Relaxed structures from a DFT study of Ti on S's site in free-standing monolayer 1T-SnS2

They can include metastable forms and reference structures, such as a clean host or a free molecule. Learned potentials proposed many of the starting structures, and made any amorphous part.

A slab (S71Sn36Ti, charge -1, net moment 1 μB), relaxed in rev-vdW-DF2:
108
Lattice="22.0974 0 0 -11.0487 19.1369 0 0 0 19" pbc="T T F"
S 2.129 1.064 7.665
S 19.969 1.066 7.667
S 11.049 16.833 7.933
S 5.636 1.104 8.145
S 16.462 1.104 8.145
S 9.229 1.062 8.22
S 12.868 1.062 8.22
S 0 4.339 8.237
S 11.049 4.275 8.248
S 9.189 13.795 8.22
S 12.909 13.795 8.22
S -7.33 16.979 8.169
S -3.653 16.993 8.222
S 0 16.99 8.247
S 3.654 16.993 8.223
S 7.331 16.98 8.17
S 7.362 4.285 8.264
S 14.736 4.285 8.263
S 5.494 7.423 8.34
S 16.603 7.423 8.339
S 9.2 7.459 8.292
S 12.898 7.459 8.291
S -3.675 10.617 8.334
S 0 10.61 8.339
S 3.675 10.617 8.335
S 7.349 10.628 8.307
S 11.049 10.631 8.272
S 14.748 10.628 8.307
S -5.512 13.806 8.279
S -1.834 13.79 8.29
S 1.834 13.79 8.29
S 5.512 13.806 8.279
S 3.597 4.203 8.376
S 18.5 4.202 8.376
S -1.848 7.438 8.359
S 1.848 7.438 8.36
Sn 0.001 0.14 8.509
Sn 3.728 0.08 9.5
Sn 18.37 0.081 9.502
Sn -9.201 15.97 9.604
Sn 9.202 15.97 9.604
Sn 7.381 0.002 9.695
Sn 11.049 0 9.718
Sn 14.716 0.002 9.695
Sn 5.527 3.192 9.742
Sn 9.212 3.189 9.721
Sn 12.885 3.189 9.72
Sn 16.57 3.192 9.742
Sn 11.049 12.777 9.712
Sn -1.837 15.941 9.737
Sn 1.837 15.941 9.737
Sn -5.503 15.959 9.722
Sn 5.503 15.959 9.723
Sn -1.707 3.051 9.832
Sn 1.707 3.051 9.832
Sn 0 6.313 9.822
Sn 7.357 6.381 9.787
Sn 11.049 6.39 9.759
Sn 14.741 6.381 9.787
Sn -1.836 9.537 9.837
Sn 1.836 9.538 9.838
Sn -5.511 9.552 9.813
Sn 5.511 9.553 9.813
Sn 9.204 9.58 9.773
Sn 12.893 9.58 9.773
Sn -3.676 12.749 9.791
Sn 0 12.739 9.793
Sn 3.676 12.75 9.791
Sn -7.357 12.772 9.765
Sn 7.357 12.772 9.765
Sn -3.646 6.323 9.85
Sn 3.646 6.323 9.851
S -9.313 18.311 11.033
S 9.313 18.311 11.034
Ti 0 0.663 11.136
S 11.049 15.004 11.125
S -5.55 18.093 11.122
S 5.55 18.093 11.123
S 3.86 1.993 11.207
S 18.237 1.994 11.208
S 7.408 2.124 11.192
S 11.049 2.127 11.204
S 14.689 2.124 11.191
S 9.222 5.313 11.235
S 12.876 5.313 11.235
S 9.228 11.744 11.234
S 12.869 11.744 11.234
S -7.403 14.95 11.189
S -3.683 14.898 11.237
S 0 14.892 11.241
S 3.683 14.898 11.237
S 7.404 14.95 11.189
S -1.845 18.079 11.203
S 1.846 18.079 11.203
S -1.826 5.29 11.335
S 1.825 5.289 11.335
S 5.551 5.293 11.282
S 16.547 5.293 11.282
S -3.699 8.493 11.317
S 0 8.482 11.314
S 3.699 8.493 11.318
S 7.385 8.52 11.277
S 11.049 8.524 11.253
S 14.712 8.52 11.277
S -5.543 11.717 11.276
S -1.844 11.697 11.292
S 1.844 11.698 11.292
S 5.543 11.717 11.276

A slab (S71Sn36Ti, charge -2, net moment 2 μB), relaxed in rev-vdW-DF2:
108
Lattice="22.0974 0 0 -11.0487 19.1369 0 0 0 19" pbc="T T F"
S 19.967 1.062 7.648
S 2.13 1.065 7.653
S 11.049 16.824 7.929
S 5.64 1.117 8.154
S 9.233 1.072 8.237
S 12.865 1.072 8.238
S 16.456 1.117 8.153
S 0 4.34 8.24
S 9.195 13.806 8.232
S 12.903 13.807 8.232
S -7.323 16.976 8.174
S -3.651 16.984 8.237
S 3.65 16.984 8.237
S 7.323 16.974 8.173
S 7.363 4.283 8.285
S 11.049 4.269 8.271
S 14.734 4.283 8.285
S 9.195 7.469 8.314
S 12.902 7.469 8.314
S 7.349 10.616 8.329
S 11.049 10.624 8.294
S 14.749 10.616 8.328
S -5.505 13.811 8.295
S -1.839 13.794 8.311
S 1.839 13.794 8.311
S 5.505 13.811 8.295
S 0 16.985 8.266
S 3.6 4.199 8.391
S 18.497 4.199 8.391
S -1.845 7.442 8.384
S 1.846 7.443 8.384
S 5.496 7.429 8.364
S 16.601 7.429 8.364
S -3.674 10.61 8.36
S 0 10.599 8.366
S 3.674 10.61 8.36
Sn -0.001 0.138 8.498
Sn 3.729 0.08 9.5
Sn 18.369 0.08 9.497
Sn -9.204 15.98 9.613
Sn 9.203 15.979 9.613
Sn 7.383 0.001 9.71
Sn 11.049 0 9.738
Sn 14.715 0.001 9.711
Sn 9.213 3.19 9.744
Sn 12.884 3.19 9.744
Sn 11.049 12.78 9.73
Sn -5.504 15.959 9.737
Sn 5.504 15.959 9.737
Sn -1.704 3.045 9.835
Sn 1.703 3.043 9.832
Sn 5.528 3.19 9.76
Sn 16.569 3.19 9.76
Sn 0.001 6.306 9.84
Sn 7.359 6.381 9.813
Sn 11.049 6.393 9.786
Sn 14.738 6.382 9.813
Sn -5.513 9.554 9.839
Sn 5.513 9.554 9.839
Sn 9.205 9.583 9.798
Sn 12.893 9.583 9.797
Sn -3.678 12.749 9.815
Sn 0 12.739 9.819
Sn 3.678 12.749 9.815
Sn -7.362 12.777 9.784
Sn 7.361 12.777 9.785
Sn -1.837 15.94 9.758
Sn 1.837 15.94 9.758
Sn -3.648 6.32 9.875
Sn 3.648 6.32 9.875
Sn -1.836 9.536 9.867
Sn 1.836 9.536 9.867
S -9.305 18.311 11.036
S 9.306 18.312 11.034
Ti 0.001 0.669 11.117
S 11.049 15.017 11.135
S -5.554 18.091 11.133
S 5.556 18.091 11.132
S 3.855 1.992 11.216
S 18.241 1.99 11.215
S 7.408 2.127 11.212
S 11.049 2.131 11.228
S 14.689 2.127 11.212
S -7.401 14.97 11.207
S 7.401 14.969 11.208
S -1.841 18.071 11.226
S 1.841 18.071 11.226
S 5.552 5.281 11.307
S 9.219 5.302 11.264
S 12.879 5.302 11.264
S 16.546 5.282 11.307
S -3.699 8.498 11.346
S 0 8.476 11.34
S 3.699 8.498 11.346
S 7.385 8.523 11.305
S 11.049 8.536 11.281
S 14.712 8.523 11.305
S -5.541 11.712 11.301
S -1.848 11.689 11.321
S 1.848 11.689 11.321
S 5.541 11.712 11.302
S 9.233 11.736 11.261
S 12.865 11.736 11.26
S -3.685 14.904 11.258
S 0 14.903 11.266
S 3.684 14.903 11.258
S -1.823 5.27 11.351
S 1.823 5.27 11.352
